Relaxed structures: LaAl0.25Sc0.75O3/BaHf0.5Ti0.5O3 on BaHf0.5Ti0.5O3(001)

Each layer is strained to the substrate's lattice, and an alloy is one ordered cell. In a superlattice, the layers' middles were held while the interfaces relaxed.

Bulk LaAl0.25Sc0.75O3, strained in its (001) plane, started from a⁻a⁻c⁺ tilts (LaAl0.25Sc0.75O3), relaxed in r2SCAN:
{"group": "P-1", "cell": {"a": 5.778, "b": 5.778, "c": 7.848, "alpha": 90.01, "beta": 90.2, "gamma": 90.0}, "sites": [["Al", "1a", 0, 0, 0], ["La", "2i", 0.0352, 0.4944, 0.7555], ["La", "2i", 0.4595, 0.9946, 0.2447], ["O", "2i", 0.0231, 0.0855, 0.2361], ["O", "2i", 0.1988, 0.7012, 0.4515], ["O", "2i", 0.2094, 0.7315, 0.0457], ["O", "2i", 0.2724, 0.211, 0.9555], ["O", "2i", 0.2999, 0.2004, 0.5445], ["O", "2i", 0.47, 0.5933, 0.7512], ["Sc", "1b", 0, 0, 0.5], ["Sc", "1e", 0.5, 0.5, 0], ["Sc", "1h", 0.5, 0.5, 0.5]]}

Bulk LaAl0.25Sc0.75O3, strained in its (001) plane, started from a⁻a⁻c⁻ tilts (LaAl0.25Sc0.75O3), relaxed in r2SCAN:
{"group": "P-1", "cell": {"a": 5.778, "b": 5.778, "c": 7.848, "alpha": 90.01, "beta": 90.2, "gamma": 90.0}, "sites": [["Al", "1a", 0, 0, 0], ["La", "2i", 0.0352, 0.4944, 0.7555], ["La", "2i", 0.4594, 0.9945, 0.2447], ["O", "2i", 0.0231, 0.0855, 0.2361], ["O", "2i", 0.1989, 0.7013, 0.4514], ["O", "2i", 0.2095, 0.7315, 0.0457], ["O", "2i", 0.2723, 0.2111, 0.9555], ["O", "2i", 0.2998, 0.2005, 0.5445], ["O", "2i", 0.4699, 0.5933, 0.7512], ["Sc", "1b", 0, 0, 0.5], ["Sc", "1e", 0.5, 0.5, 0], ["Sc", "1h", 0.5, 0.5, 0.5]]}

A superlattice of the two layers (3 Al, 11 Ba, 6 Hf, 13 La, 72 O, 10 Sc and 5 Ti atoms), relaxed in r2SCAN:
120
Lattice="5.778 0 0 0 5.778 0 -0.003 -0.0882 47.9452" pbc="T T T"
Hf 5.74 0.042 0.03
Sc 2.924 2.941 0.009
O 4.107 1.219 0.148
O 4.591 4.119 0.133
O 0.136 0.015 2.115
O 2.737 2.914 2.084
Ba 5.769 2.874 2.126
Ba 2.905 5.759 2.128
O 4.373 1.413 4.074
Hf 2.888 2.881 4.113
O 4.361 4.376 4.076
Ti 0.034 5.769 4.122
O 1.415 1.386 4.172
O 1.383 4.359 4.175
Ba 2.898 -0.003 6.15
O 5.748 0.002 6.085
O 2.903 2.891 6.207
Ba 5.775 2.886 6.15
Hf 0 0 8.16
O 1.481 1.481 8.159
O 4.298 1.481 8.16
Ti 2.889 2.889 8.16
O 1.481 4.297 8.159
O 4.297 4.297 8.16
O 2.889 2.889 10.147
Ba 2.889 0 10.2
Ba 0 2.889 10.2
O 0.001 0 10.252
Ti 0 0 12.239
O 1.409 1.408 12.24
O 4.37 1.408 12.239
Hf 2.889 2.889 12.239
O 1.409 4.37 12.24
O 4.37 4.37 12.239
O 0 0 14.227
Ba 2.89 0 14.279
Ba 0.001 2.889 14.279
O 2.89 2.889 14.332
Hf 5.775 0.001 16.343
O 1.481 1.481 16.309
Ti 2.872 2.896 16.308
O 1.481 4.291 16.297
O 4.295 4.292 16.341
O 4.298 1.481 16.351
O 2.823 2.896 18.308
O 0.071 -0.031 18.422
Ba 2.871 0.011 18.362
Ba 5.764 2.893 18.351
O 4.379 1.388 20.297
Hf 2.881 2.922 20.386
O 4.374 4.372 20.374
Ti 5.704 0.033 20.499
O 1.449 1.369 20.543
O 1.482 4.416 20.61
O 5.501 0.033 22.415
O 3.106 2.681 22.381
La 2.824 0.129 22.479
Ba 0.013 2.93 22.471
O 1.601 4.562 24.065
O 1.412 1.404 24.205
Al 0.071 -0.024 24.416
Sc 2.91 2.874 24.397
O 4.35 1.273 24.667
O 4.539 4.294 24.654
La 2.908 5.612 26.25
O 0.47 0.06 26.279
La -0.001 2.667 26.324
O 2.383 3.087 26.343
O 4.045 1.13 27.913
O 4.656 3.999 27.987
Sc -0.002 -0.019 28.317
Sc 2.902 2.885 28.317
O 1.146 1.734 28.63
O 1.738 4.618 28.711
La 2.858 0.179 30.326
O 3.425 2.683 30.291
La 0.036 3.101 30.319
O 5.283 5.622 30.394
O 1.219 1.541 31.9
O 1.551 4.535 31.89
Al -0.001 -0.034 32.249
Sc 2.888 2.855 32.249
O 4.226 1.175 32.608
O 4.558 4.169 32.598
O 0.493 0.093 34.102
La 5.746 2.614 34.169
O 2.349 3.022 34.202
La 2.92 5.534 34.168
O 4.051 1.103 35.792
O 4.619 3.999 35.824
Sc -0.001 -0.047 36.173
Sc 2.888 2.842 36.173
O 1.157 1.684 36.523
O 1.725 4.58 36.554
O 3.426 2.661 38.145
La 2.855 0.149 38.178
La 0.03 3.069 38.177
O 5.283 5.59 38.244
O 1.222 1.512 39.727
O 1.545 4.503 39.718
Al -0.002 -0.057 40.069
Sc 2.883 2.831 40.078
O 4.227 1.157 40.432
O 4.546 4.15 40.425
O 0.495 0.065 41.896
La 5.74 2.596 41.974
O 2.333 3.003 42.016
La 2.923 5.512 41.979
O 4.054 1.091 43.587
O 4.616 3.973 43.609
Sc 0.01 -0.076 43.921
Sc 2.878 2.832 43.977
O 1.158 1.655 44.321
O 1.725 4.566 44.344
O 3.399 2.647 45.938
O 5.281 5.569 45.935
La 2.866 0.171 45.961
La -0.003 3.034 45.953
O 1.239 1.556 47.58
O 1.621 4.479 47.582
